Relaxed crystal structures

CuBSe2 (I-42d), relaxed in PBEsol:
{"group": "I-42d", "cell": {"a": 5.24, "c": 9.64}, "sites": [["Cu", "4a", 0, 0, 0], ["B", "4b", 0, 0, 0.5], ["Se", "8d", 0.2948, 0.25, 0.125]]}
